Relaxed point defects in AlSi23NC23 (Pm)

Each is one defect in a periodic cell, named by the atoms that it adds and removes. Nearby atoms may have rearranged, and its site needn't be the most stable one. Unless it was free, the lattice is the bulk crystal's, which may come from another functional.

One interstitial C atom (Al2C47N2Si46, charge -4), loosely relaxed in r2SCAN:
97
Lattice="10.6646 0 -0.0004 5.3323 -9.2385 -0.0002 -5.3319 0 -10.08" pbc="T T T"
Si 2.7 -7.706 -10.076
Si 7.968 -7.69 -10.071
Si 0.007 -6.155 -10.069
Si 2.665 -4.618 -10.07
Si 7.991 -4.628 -10.054
Si 0.008 -3.074 -10.064
Si 5.343 -3.083 -10.065
Si -2.674 -1.549 -10.075
Si 2.636 -1.527 -10.056
Al 5.269 -9.168 -10.035
C 5.377 -5.883 -8.382
C 2.519 -7.699 -8.198
C 7.942 -7.729 -8.159
C -0.035 -6.186 -8.165
C 2.641 -4.617 -8.171
C 7.968 -4.635 -8.157
C -0.019 -3.123 -8.169
C 5.324 -3.007 -8.168
C -2.675 -1.518 -8.158
N 0.065 -0.286 -8.165
N 10.635 -9.235 -8.073
Si 4.432 -7.562 -8.139
C 2.648 -1.51 -8.146
Si -0.925 -4.643 -7.556
Si 4.442 -4.585 -7.567
Si 1.763 -9.212 -7.517
Si 6.989 -9.226 -7.471
Si 9.73 -7.703 -7.53
Si 1.75 -6.175 -7.529
Si 6.959 -6.216 -7.475
Si 1.758 -3.074 -7.543
Si 7.102 -3.088 -7.538
Si -0.874 -1.583 -7.527
Si 4.414 -1.523 -7.536
C 5.062 -7.413 -6.547
C 9.77 -7.719 -5.65
C 4.443 -4.621 -5.664
C 9.791 -4.623 -5.651
C 1.779 -6.174 -5.641
C 7.18 -6.117 -5.586
C 1.775 -3.093 -5.648
C 7.108 -3.08 -5.639
C -0.886 -1.564 -5.638
C 4.438 -1.545 -5.648
C 1.756 -0.023 -5.588
C 7.076 -0.013 -5.638
C 4.419 -7.822 -5.277
Si 5.343 -6.216 -5.105
Si 2.655 -7.728 -4.965
Si 7.983 -7.69 -5.006
Si 10.667 -6.168 -5.028
Si 2.689 -4.638 -5.03
Si 8.027 -4.605 -5
Si 0.005 -3.092 -5.027
Si 5.327 -3.099 -5.019
Si 2.663 -1.562 -5.008
Si 7.999 -1.54 -5.014
Si 5.318 -0.013 -5.002
Si -0.004 -0.062 -4.882
C 10.664 -6.159 -3.15
C 7.998 -7.704 -3.136
C 13.312 -7.711 -3.104
C 5.351 -6.133 -3.127
C 2.681 -4.631 -3.149
C 8.008 -4.599 -3.123
C 5.337 -3.084 -3.134
C 10.666 -3.079 -3.144
C 2.673 -1.571 -3.138
C 8.001 -1.542 -3.131
C 5.326 -0.008 -3.123
C 0.023 -0.052 -3.015
Si 6.222 -7.678 -2.47
Si 11.558 -7.696 -2.474
Si 3.573 -6.169 -2.505
Si 8.879 -6.154 -2.511
Si 6.228 -4.623 -2.484
Si 11.57 -4.608 -2.525
Si 3.565 -3.092 -2.494
Si 8.894 -3.074 -2.485
Si 6.226 -1.551 -2.469
Si 3.533 -0.015 -2.489
Si 8.877 -0.004 -2.458
Si 0.914 -1.572 -2.438
C 11.576 -4.578 -0.676
C 3.439 -0.037 -0.661
C 14.135 -9.234 -0.594
C 6.256 -7.615 -0.616
C 11.596 -7.607 -0.649
C 3.564 -6.154 -0.596
C 8.884 -6.127 -0.647
C 6.225 -4.605 -0.589
C 3.569 -3.094 -0.597
C 8.897 -3.072 -0.589
C 0.921 -1.62 -0.584
C 6.235 -1.588 -0.619
Si 10.679 -6.118 -0.074
Al 5.335 -9.23 0

One interstitial C atom (Al2C47N2Si46, charge +3, atomic moments summing to 0.5 μB), loosely relaxed in r2SCAN:
97
Lattice="10.6646 0 -0.0004 5.3323 -9.2385 -0.0002 -5.3319 0 -10.08" pbc="T T T"
Si 8.095 -7.53 -10.032
Si 2.76 -1.709 -10.034
Al -0.218 -0.004 -9.963
C 2.657 -7.722 -8.21
C 8.009 -7.703 -8.193
C 0.009 -6.166 -8.212
C 5.346 -6.207 -8.207
C 2.676 -4.626 -8.214
C 8.009 -4.614 -8.213
C 5.341 -3.073 -8.212
C 0.013 -3.034 -8.206
C -2.675 -1.518 -8.21
C 2.676 -1.537 -8.194
N -0.011 0 -8.085
N 5.311 0.001 -8.125
Si 1.785 -6.156 -7.569
Si 7.121 -6.141 -7.55
Si -0.886 -4.616 -7.569
Si 4.446 -4.624 -7.57
Si 1.789 -3.099 -7.551
Si 7.117 -3.084 -7.569
Si -3.558 -0.002 -7.553
Si 1.784 -0.001 -7.553
Si 4.42 -7.689 -7.523
Si 9.786 -7.684 -7.54
Si -0.912 -1.553 -7.522
Si 4.454 -1.556 -7.54
C 4.447 -7.704 -5.67
C 9.777 -7.701 -5.682
C 1.78 -6.156 -5.687
C 7.113 -6.157 -5.679
C 4.448 -4.626 -5.688
C 9.78 -4.615 -5.687
C 1.781 -3.084 -5.68
C 7.112 -3.086 -5.687
C -0.885 -1.537 -5.669
C 4.445 -1.539 -5.682
C 1.771 -0.001 -5.687
C 7.098 -0.001 -5.683
Si 2.664 -7.689 -5.073
Si 7.994 -7.694 -5.053
Si 5.341 -6.152 -5.052
Si 10.67 -6.152 -5.068
Si 2.673 -4.62 -5.056
Si 8.005 -4.62 -5.056
Si 0.009 -3.088 -5.052
Si 5.338 -3.088 -5.068
Si 7.996 -1.552 -5.073
Si 2.661 -1.546 -5.053
Si 5.323 -0.001 -5.054
Si 0.001 -0.001 -5.035
C 7.991 -7.698 -3.18
C 13.339 -7.684 -3.195
C 10.663 -6.157 -3.179
C 5.338 -6.147 -3.175
C 2.671 -4.614 -3.171
C 8.003 -4.625 -3.17
C 5.33 -3.081 -3.179
C 10.67 -3.092 -3.174
C 8.006 -1.555 -3.195
C 2.658 -1.541 -3.179
C 5.319 0 -3.17
C 0 0 -3.141
Si 11.561 -7.691 -2.628
Si 8.888 -6.17 -2.552
Si 3.571 -6.14 -2.561
Si 3.555 -3.069 -2.551
Si 8.903 -3.099 -2.561
Si 6.23 -1.546 -2.627
Si 8.867 0 -2.628
Si 6.219 -7.678 -2.532
Si 6.23 -4.608 -2.549
Si 11.563 -4.629 -2.549
Si 0.886 -1.56 -2.531
Si 3.526 0 -2.547
C 12.353 -9.235 -0.676
C 11.694 -7.816 -0.702
C 6.198 -7.615 -0.654
C 3.604 -6.093 -0.658
C 8.937 -3.147 -0.658
C 0.862 -1.623 -0.655
C 6.362 -1.423 -0.702
C 3.41 -0.002 -0.678
C 8.56 0 -0.705
C 8.906 -6.2 -0.648
C 11.581 -4.691 -0.643
C 6.248 -4.547 -0.645
C 3.574 -3.041 -0.647
Si 7.944 -7.701 -0.039
Si 10.659 -6.196 -0.002
Si 5.362 -6.103 -0.026
Si 8.021 -4.651 -0.021
Si 2.688 -4.592 -0.02
Si 10.694 -3.137 -0.027
Si 5.325 -3.046 -0.002
Si 2.609 -1.541 -0.039
Al 10.64 0 -0.021

One interstitial C atom (Al2C47N2Si46, charge -1, atomic moments summing to 0.5 μB), loosely relaxed in r2SCAN:
97
Lattice="10.6646 0 -0.0004 5.3323 -9.2385 -0.0002 -5.3319 0 -10.08" pbc="T T T"
N 5.3 -0.771 -8.406
C 7.963 -7.689 -8.19
C 2.792 -7.64 -8.197
C 5.364 -6.205 -8.2
C -0.003 -6.039 -8.182
C 2.656 -4.618 -8.193
C 7.993 -4.591 -8.194
C 5.302 -3.245 -8.201
C -0.025 -3.031 -8.202
C 2.57 -1.568 -8.191
C -2.655 -1.481 -8.2
N 5.35 -9.232 -8.096
C 10.877 -8.712 -8.043
Si 1.781 -6.146 -7.564
Si 7.103 -6.131 -7.562
Si 4.433 -4.711 -7.567
Si -0.905 -4.548 -7.564
Si 1.726 -3.102 -7.562
Si 7.076 -3.049 -7.576
Si 4.315 -1.797 -7.564
Si -0.891 -1.52 -7.552
Si 1.897 -9.122 -7.535
Si 4.502 -7.688 -7.543
Si 9.708 -7.494 -7.512
Si 1.79 -0.002 -7.535
C 7.104 -9.231 -5.66
C 12.459 -9.228 -5.655
C 4.459 -7.702 -5.662
C 1.77 -6.159 -5.668
C 7.101 -6.143 -5.665
C 4.432 -4.638 -5.669
C 9.763 -4.598 -5.672
C 1.765 -3.088 -5.669
C 7.1 -3.064 -5.676
C 4.423 -1.559 -5.698
C -0.884 -1.525 -5.669
C 9.743 -7.655 -5.636
Si 10.655 -9.229 -5.081
Si 5.335 -9.234 -5.008
Si 2.67 -7.689 -5.031
Si 7.984 -7.678 -5.018
Si 5.333 -6.155 -5.025
Si 10.657 -6.136 -5.032
Si 2.661 -4.624 -5.037
Si 7.99 -4.603 -5.042
Si -0.007 -3.077 -5.04
Si 5.326 -3.087 -5.048
Si 2.661 -1.546 -5.044
Si 7.995 -1.533 -5.038
C 7.991 -7.69 -3.151
C 13.336 -7.689 -3.161
C 10.663 -6.149 -3.159
C 2.665 -4.619 -3.153
C 7.995 -4.614 -3.156
C 5.329 -3.086 -3.169
C 10.656 -3.089 -3.172
C 2.673 -1.543 -3.18
C 7.998 -1.543 -3.165
C 5.327 0 -3.174
C 5.332 -6.158 -3.148
C 0.002 -0.004 -3.127
Si 8.877 -9.237 -2.52
Si 6.227 -7.688 -2.485
Si 11.556 -7.691 -2.519
Si 3.559 -6.156 -2.511
Si 8.889 -6.152 -2.52
Si 6.221 -4.617 -2.515
Si 11.553 -4.619 -2.518
Si 3.557 -3.077 -2.524
Si 8.888 -3.075 -2.519
Si 0.905 -1.572 -2.528
Si 6.22 -1.547 -2.522
Si 8.868 0.001 -2.507
C 8.812 -9.235 -0.653
C 11.583 -7.633 -0.651
C 0.947 -1.671 -0.701
C 6.242 -1.613 -0.657
C 6.252 -7.634 -0.617
C 3.57 -6.152 -0.617
C 8.906 -6.145 -0.631
C 6.227 -4.617 -0.624
C 11.563 -4.635 -0.633
C 3.571 -3.084 -0.631
C 8.898 -3.083 -0.625
C 8.791 -0.001 -0.649
Al -0.003 -0.079 -0.093
Si 8.007 -7.688 -0.022
Si 13.322 -7.697 -0.027
Si 5.344 -6.15 -0.001
Si 10.682 -6.164 -0.026
Si 2.669 -4.615 -0.013
Si 8.002 -4.618 -0.012
Si 5.338 -3.081 -0.028
Si 10.676 -3.111 -0.019
Si 2.655 -1.537 -0.037
Si 7.976 -1.546 -0.028
Al 5.331 -0.002 -0.036

One interstitial Al atom (Al3C46N2Si46, charge +3), loosely relaxed in r2SCAN:
97
Lattice="10.6646 0 -0.0004 5.3323 -9.2385 -0.0002 -5.3319 0 -10.08" pbc="T T T"
Si 8.055 -7.595 -10.037
Si 2.721 -1.646 -10.038
Al -0.159 -0.001 -9.968
C 2.659 -7.719 -8.199
C 8 -7.714 -8.182
C 0.004 -6.176 -8.196
C 5.34 -6.195 -8.208
C 2.667 -4.624 -8.204
C 7.999 -4.616 -8.204
C 5.336 -3.063 -8.197
C 0.008 -3.045 -8.209
C -2.672 -1.521 -8.2
C 2.669 -1.526 -8.183
N -0.007 0 -8.068
N 5.324 0.001 -8.114
Si 1.783 -6.158 -7.564
Si 7.114 -6.145 -7.552
Si -0.892 -4.613 -7.575
Si 4.44 -4.627 -7.575
Si 1.781 -3.095 -7.553
Si 7.116 -3.082 -7.564
Si -3.555 -0.001 -7.552
Si 4.422 -7.684 -7.527
Si 9.783 -7.696 -7.538
Si -0.91 -1.557 -7.528
Si 4.452 -1.545 -7.539
Si 1.785 -0.002 -7.538
C 4.445 -7.707 -5.661
C 9.782 -7.705 -5.665
C 1.776 -6.161 -5.671
C 7.112 -6.159 -5.67
C 4.438 -4.638 -5.692
C 9.77 -4.604 -5.692
C 1.78 -3.082 -5.671
C 7.108 -3.08 -5.672
C -0.888 -1.534 -5.661
C 4.45 -1.536 -5.666
C 1.785 -0.001 -5.68
C 7.102 -0.001 -5.676
Si 2.66 -7.7 -5.063
Si 10.656 -6.131 -5.093
Si 2.667 -4.623 -5.051
Si 7.999 -4.617 -5.051
Si 5.324 -3.109 -5.093
Si 7.993 -1.54 -5.064
Si 0.022 -0.001 -5.057
Si 8 -7.694 -5.043
Si 5.337 -6.159 -5.047
Si 0.005 -3.082 -5.048
Si 2.668 -1.547 -5.043
Si 5.341 -0.001 -5.04
C 8.016 -7.693 -3.168
C 5.33 -6.173 -3.168
C 10.618 -6.077 -3.21
C 2.654 -4.63 -3.162
C 7.986 -4.61 -3.162
C 5.285 -3.163 -3.21
C 10.661 -3.066 -3.169
C 2.683 -1.546 -3.168
C 0.078 0 -3.177
C 13.323 -7.711 -3.149
C 7.99 -1.527 -3.149
C 5.364 -0.001 -3.114
Si 11.488 -7.527 -2.644
Si 6.155 -1.711 -2.644
Si 9.033 0.001 -2.622
Si 6.251 -7.675 -2.513
Si 3.567 -6.144 -2.518
Si 8.863 -6.143 -2.53
Si 6.22 -4.651 -2.528
Si 11.552 -4.586 -2.528
Si 3.531 -3.095 -2.53
Si 8.899 -3.093 -2.519
Si 0.918 -1.563 -2.513
Si 3.533 0 -2.499
Al 7.031 0 -1.471
C 11.593 -7.66 -0.665
C 6.261 -1.579 -0.666
C 8.787 0 -0.674
C 6.232 -7.618 -0.648
C 8.9 -6.169 -0.639
C 3.584 -6.122 -0.628
C 6.231 -4.6 -0.635
C 11.564 -4.639 -0.635
C 3.568 -3.07 -0.639
C 8.917 -3.117 -0.629
C 0.899 -1.622 -0.65
C 3.43 -0.001 -0.644
Si 7.964 -7.69 -0.03
Si 10.662 -6.154 -0.022
Si 5.356 -6.137 -0.016
Si 2.67 -4.601 -0.013
Si 8.003 -4.64 -0.013
Si 5.329 -3.087 -0.023
Si 10.688 -3.103 -0.017
Si 2.631 -1.55 -0.03
Al 0.016 -0.001 -0.03

One interstitial Al atom (Al3C46N2Si46, charge +2, atomic moments summing to 0.3 μB), loosely relaxed in r2SCAN:
97
Lattice="10.6646 0 -0.0004 5.3323 -9.2385 -0.0002 -5.3319 0 -10.08" pbc="T T T"
Si 8.059 -7.591 -10.034
Si 2.725 -1.648 -10.034
Al -0.156 0 -9.967
C 2.662 -7.719 -8.201
C 8.004 -7.709 -8.181
C 0.004 -6.172 -8.203
C 5.338 -6.192 -8.204
C 2.665 -4.623 -8.206
C 7.999 -4.617 -8.206
C 5.336 -3.065 -8.204
C 0.005 -3.046 -8.205
C -2.672 -1.521 -8.201
C 2.672 -1.53 -8.181
N -0.006 0.001 -8.071
N 5.327 0.001 -8.11
Si 1.782 -6.16 -7.567
Si 7.113 -6.147 -7.551
Si -0.895 -4.614 -7.572
Si 4.437 -4.626 -7.573
Si 1.781 -3.094 -7.552
Si 7.115 -3.081 -7.568
Si 4.421 -7.685 -7.524
Si 9.784 -7.692 -7.538
Si -0.911 -1.556 -7.525
Si 4.451 -1.547 -7.537
Si -3.553 -0.002 -7.547
Si 1.787 0 -7.543
C 4.443 -7.71 -5.662
C 9.778 -7.701 -5.672
C 1.769 -6.161 -5.675
C 7.107 -6.16 -5.668
C 4.432 -4.636 -5.692
C 9.765 -4.606 -5.691
C 1.774 -3.084 -5.669
C 7.101 -3.084 -5.678
C -0.889 -1.534 -5.664
C 4.446 -1.543 -5.67
C 1.78 -0.002 -5.681
C 7.097 -0.004 -5.671
Si 2.661 -7.696 -5.056
Si 10.65 -6.133 -5.088
Si 5.32 -3.108 -5.088
Si 7.995 -1.551 -5.057
Si 0.017 -0.003 -5.052
Si 8.001 -7.696 -5.041
Si 5.33 -6.159 -5.045
Si 2.663 -4.626 -5.046
Si 7.997 -4.616 -5.046
Si -0.004 -3.083 -5.044
Si 2.667 -1.546 -5.041
Si 5.326 -0.001 -5.038
C 8.008 -7.692 -3.168
C 13.33 -7.698 -3.159
C 5.333 -6.17 -3.167
C 10.617 -6.085 -3.207
C 2.653 -4.626 -3.16
C 7.985 -4.615 -3.16
C 5.289 -3.152 -3.206
C 10.666 -3.071 -3.167
C 2.676 -1.549 -3.168
C 7.999 -1.544 -3.16
C 0.073 -0.002 -3.172
C 5.345 0 -3.127
Si 11.497 -7.544 -2.642
Si 6.167 -1.69 -2.639
Si 9.011 0 -2.625
Si 6.248 -7.675 -2.513
Si 3.566 -6.145 -2.533
Si 8.862 -6.147 -2.533
Si 6.222 -4.646 -2.529
Si 11.554 -4.591 -2.528
Si 3.532 -3.09 -2.533
Si 8.899 -3.095 -2.535
Si 0.916 -1.565 -2.513
Si 3.53 0 -2.517
Al 12.372 -9.236 -1.427
C 14.136 -9.237 -0.662
C 11.596 -7.65 -0.661
C 6.264 -1.585 -0.659
C 3.435 0 -0.652
C 6.237 -7.616 -0.649
C 8.905 -6.168 -0.639
C 3.589 -6.118 -0.636
C 6.235 -4.598 -0.637
C 11.567 -4.639 -0.636
C 3.574 -3.069 -0.639
C 8.922 -3.118 -0.636
C 0.903 -1.62 -0.649
Al 5.353 -9.237 -0.025
Si 7.968 -7.691 -0.032
Si 10.668 -6.153 -0.019
Si 5.359 -6.136 -0.022
Si 2.673 -4.602 -0.016
Si 8.005 -4.638 -0.016
Si 5.336 -3.086 -0.019
Si 10.691 -3.103 -0.023
Si 2.635 -1.549 -0.033

One interstitial Si atom (Al2C46N2Si47, charge +3, atomic moments summing to 0.3 μB), relaxed in r2SCAN:
97
Lattice="10.6646 0 -0.0004 5.3323 -9.2385 -0.0002 -5.3319 0 -10.08" pbc="T T T"
C 2.666 -7.717 -8.183
C 7.994 -7.722 -8.206
C 0.008 -6.181 -8.167
C 5.341 -6.18 -8.207
C 2.67 -4.622 -8.182
C 7.998 -4.617 -8.207
C -0.003 -3.052 -8.213
C 5.334 -3.054 -8.194
C -2.668 -1.525 -8.211
C 2.663 -1.513 -8.212
N -0.001 0 -8.101
N 5.326 -0.003 -8.116
Si 4.456 -7.702 -7.569
Si 9.761 -7.72 -7.571
Si 1.788 -6.162 -7.592
Si 7.12 -6.16 -7.571
Si -0.897 -4.6 -7.59
Si 4.462 -4.619 -7.587
Si 1.773 -3.062 -7.596
Si 7.114 -3.078 -7.569
Si -0.901 -1.54 -7.551
Si 4.431 -1.542 -7.551
Si -3.567 -0.019 -7.577
Si 1.776 -0.004 -7.548
C 4.484 -7.711 -5.694
C 9.75 -7.741 -5.694
C 7.112 -6.161 -5.678
C 4.481 -4.621 -5.695
C 9.748 -4.586 -5.699
C 7.106 -3.084 -5.679
C 1.757 -3.049 -5.697
C -0.893 -1.533 -5.674
C 4.439 -1.538 -5.675
C 1.764 -0.004 -5.674
C 7.08 -0.038 -5.695
C 1.767 -6.165 -5.596
Si 10.479 -6.157 -5.156
Si 2.756 -4.468 -5.151
Si 2.757 -7.858 -5.142
Si -0.013 -3.068 -5.053
Si 7.974 -7.705 -5.042
Si 5.35 -6.16 -5.05
Si 7.979 -4.614 -5.045
Si 5.347 -3.069 -5.049
Si 7.998 -1.566 -5.045
Si 2.667 -1.524 -5.043
Si 0.01 -0.015 -5.022
Si 5.317 -0.017 -5.028
Si 1.782 -6.159 -3.761
C 8.013 -7.71 -3.172
C 13.311 -7.67 -3.195
C 5.376 -6.161 -3.167
C 10.7 -6.158 -3.197
C 2.643 -4.651 -3.186
C 8.009 -4.61 -3.164
C 5.329 -3.102 -3.173
C 10.635 -3.045 -3.172
C 2.649 -1.553 -3.173
C 7.98 -1.535 -3.175
C 5.333 -9.222 -3.145
C 5.309 -0.034 -3.147
Si 6.255 -7.698 -2.498
Si 8.844 -6.159 -2.532
Si 6.247 -4.609 -2.511
Si 8.864 -3.061 -2.517
Si 3.576 -3.043 -2.532
Si 6.223 -1.573 -2.502
Si 0.889 -1.526 -2.499
Si 3.522 -0.014 -2.502
Si 8.895 -0.038 -2.518
Si 11.485 -7.83 -2.397
Si 3.716 -6.157 -2.418
Si 11.481 -4.473 -2.413
C 14.136 -9.229 -0.671
C 3.566 -3.091 -0.653
C 6.256 -7.622 -0.637
C 11.577 -7.635 -0.609
C 3.583 -6.152 -0.594
C 8.912 -6.151 -0.647
C 6.232 -4.619 -0.622
C 11.553 -4.607 -0.596
C 8.9 -3.079 -0.627
C 0.914 -1.611 -0.645
C 6.247 -1.612 -0.649
C 3.477 -0.002 -0.642
Al 5.33 -9.237 -0.047
Si 7.993 -7.699 -0.041
Si 13.327 -7.709 -0.024
Si 5.375 -6.153 0.001
Si 10.667 -6.154 -0.017
Si 2.675 -4.605 -0.009
Si 8.006 -4.616 -0.023
Si 5.344 -3.084 -0.036
Si 10.663 -3.056 -0.002
Si 2.651 -1.544 -0.041
Si 7.982 -1.538 -0.044
Al 5.318 -0.028 -0.005

N in place of one Al atom (AlC46N3Si46, charge +2), loosely relaxed in r2SCAN:
96
Lattice="10.6646 0 -0.0004 5.3323 -9.2385 -0.0002 -5.3319 0 -10.08" pbc="T T T"
C 2.688 -7.726 -8.203
C 7.966 -7.734 -8.202
C 0 -6.178 -8.21
C 5.33 -6.211 -8.195
C 2.663 -4.614 -8.198
C 7.995 -4.626 -8.2
C 5.332 -3.062 -8.21
C -0.003 -3.032 -8.194
C -2.644 -1.515 -8.202
C 2.631 -1.506 -8.202
N 5.332 0 -8.116
N -0.006 0 -7.925
Si 9.758 -7.698 -7.572
Si 1.784 -6.162 -7.574
Si 7.109 -6.165 -7.561
Si -0.892 -4.612 -7.569
Si 4.44 -4.626 -7.572
Si 1.774 -3.075 -7.56
Si 7.118 -3.079 -7.574
Si 4.425 -1.542 -7.573
Si -3.545 -0.002 -7.564
Si 4.455 -7.74 -7.512
Si -0.876 -1.504 -7.513
Si 1.728 0 -7.517
C 9.768 -7.7 -5.698
C 1.775 -6.163 -5.683
C 7.106 -6.162 -5.667
C 4.445 -4.625 -5.676
C 9.775 -4.618 -5.676
C 1.774 -3.081 -5.666
C 7.109 -3.079 -5.682
C 4.436 -1.542 -5.698
C 7.107 -0.001 -5.691
C 4.437 -7.698 -5.632
C -0.894 -1.544 -5.633
C 1.778 -0.002 -5.639
Si 7.995 -7.698 -5.051
Si 10.664 -6.157 -5.068
Si 2.666 -4.623 -5.051
Si 7.998 -4.619 -5.051
Si 5.334 -3.082 -5.071
Si 7.992 -1.545 -5.051
Si 5.327 0 -5.11
Si 2.659 -7.695 -5.049
Si 5.331 -6.157 -5.029
Si -0.002 -3.085 -5.031
Si 2.664 -1.542 -5.05
Si -0.002 -0.001 -5.009
C 8.009 -7.695 -3.153
C 13.319 -7.704 -3.152
C 10.658 -6.165 -3.166
C 2.661 -4.627 -3.164
C 7.994 -4.612 -3.163
C 5.325 -3.074 -3.165
C 2.676 -1.545 -3.153
C 7.988 -1.534 -3.154
C 5.326 -0.001 -3.237
C 5.33 -6.153 -3.144
C 10.663 -3.085 -3.146
C 0.006 0 -3.126
Si 11.532 -7.72 -2.619
Si 6.204 -1.516 -2.622
Si 3.575 0.001 -2.624
Si 14.222 -9.237 -2.519
Si 6.232 -7.687 -2.511
Si 3.549 -6.164 -2.527
Si 8.883 -6.142 -2.534
Si 6.22 -4.608 -2.528
Si 11.552 -4.63 -2.53
Si 3.551 -3.096 -2.533
Si 8.881 -3.074 -2.529
Si 0.9 -1.551 -2.511
C 8.839 -0.001 -0.653
C 11.377 -7.96 -0.633
C 6.32 -7.636 -0.643
C 3.514 -6.207 -0.632
C 8.884 -6.116 -0.64
C 11.54 -4.695 -0.631
C 6.207 -4.544 -0.632
C 3.55 -3.126 -0.641
C 8.847 -3.03 -0.632
C 0.987 -1.603 -0.644
C 6.044 -1.284 -0.623
C 3.85 -0.003 -0.619
N 5.313 -0.005 -0.459
Si 13.293 -7.781 -0.018
Si 8.07 -7.66 -0.015
Si 5.344 -6.157 -0.024
Si 10.609 -6.219 -0.005
Si 13.316 -4.655 -0.008
Si 7.984 -4.585 -0.008
Si 10.676 -3.084 -0.024
Si 5.275 -3.022 -0.002
Si 2.737 -1.581 -0.017
Si 7.962 -1.461 -0.017
Al 0.033 -0.001 -0.033

N in place of one Al atom (AlC46N3Si46, charge +1, atomic moments summing to 0.7 μB), loosely relaxed in r2SCAN:
96
Lattice="10.6646 0 -0.0004 5.3323 -9.2385 -0.0002 -5.3319 0 -10.08" pbc="T T T"
C 2.686 -7.726 -8.201
C 7.967 -7.734 -8.2
C 0.001 -6.179 -8.21
C 5.33 -6.208 -8.192
C 2.664 -4.616 -8.2
C 7.997 -4.624 -8.201
C 5.333 -3.061 -8.211
C -0.003 -3.034 -8.192
C -2.645 -1.515 -8.2
C 2.635 -1.506 -8.2
N 5.33 0 -8.117
N -0.006 -0.001 -7.916
Si 9.755 -7.699 -7.57
Si 1.787 -6.165 -7.573
Si 7.108 -6.165 -7.561
Si -0.89 -4.611 -7.57
Si 4.443 -4.629 -7.571
Si 1.775 -3.076 -7.561
Si 7.119 -3.077 -7.573
Si 4.423 -1.543 -7.57
Si -3.546 -0.002 -7.562
Si 4.457 -7.74 -7.515
Si -0.874 -1.502 -7.514
Si 1.727 -0.001 -7.517
C 9.768 -7.7 -5.699
C 1.776 -6.163 -5.682
C 7.106 -6.162 -5.668
C 4.443 -4.624 -5.677
C 9.776 -4.618 -5.677
C 1.774 -3.08 -5.669
C 7.108 -3.079 -5.681
C 4.436 -1.541 -5.699
C 7.105 -0.001 -5.692
C 4.437 -7.696 -5.635
C -0.895 -1.546 -5.635
C 1.778 -0.001 -5.64
Si 10.664 -6.158 -5.066
Si 2.665 -4.622 -5.051
Si 7.998 -4.619 -5.051
Si 5.332 -3.082 -5.066
Si 5.327 -0.001 -5.096
Si 2.66 -7.696 -5.045
Si 7.996 -7.699 -5.045
Si 5.33 -6.158 -5.031
Si -0.002 -3.084 -5.031
Si 2.663 -1.542 -5.045
Si 7.993 -1.544 -5.045
Si -0.002 -0.001 -5.009
C 8.008 -7.695 -3.161
C 13.318 -7.703 -3.161
C 10.659 -6.165 -3.173
C 2.662 -4.626 -3.163
C 7.994 -4.614 -3.162
C 5.326 -3.074 -3.173
C 2.675 -1.545 -3.161
C 7.985 -1.536 -3.161
C 5.326 0 -3.238
C 5.331 -6.153 -3.145
C 10.662 -3.087 -3.145
C 0.002 0 -3.125
Si 11.531 -7.722 -2.592
Si 6.199 -1.516 -2.592
Si 3.578 -0.001 -2.594
Si 6.236 -7.689 -2.512
Si 3.547 -6.167 -2.529
Si 8.886 -6.148 -2.533
Si 6.218 -4.605 -2.529
Si 11.551 -4.634 -2.529
Si 3.553 -3.09 -2.533
Si 8.879 -3.071 -2.53
Si 0.903 -1.55 -2.512
Si 8.879 0 -2.517
C 11.395 -7.927 -0.653
C 3.818 -0.002 -0.653
C 8.829 0 -0.651
C 6.319 -7.638 -0.643
C 3.515 -6.205 -0.632
C 8.888 -6.124 -0.638
C 11.542 -4.694 -0.63
C 6.209 -4.547 -0.631
C 3.555 -3.117 -0.639
C 8.848 -3.032 -0.632
C 0.986 -1.601 -0.644
C 6.061 -1.311 -0.65
N 5.317 -0.002 -0.45
Si 13.274 -7.776 -0.019
Si 8.076 -7.68 -0.017
Si 5.344 -6.158 -0.026
Si 10.621 -6.233 -0.004
Si 7.988 -4.592 -0.011
Si 13.321 -4.649 -0.011
Si 10.676 -3.084 -0.027
Si 5.288 -3.009 -0.004
Si 2.743 -1.561 -0.019
Si 7.941 -1.464 -0.018
Al 0.023 -0.001 -0.036
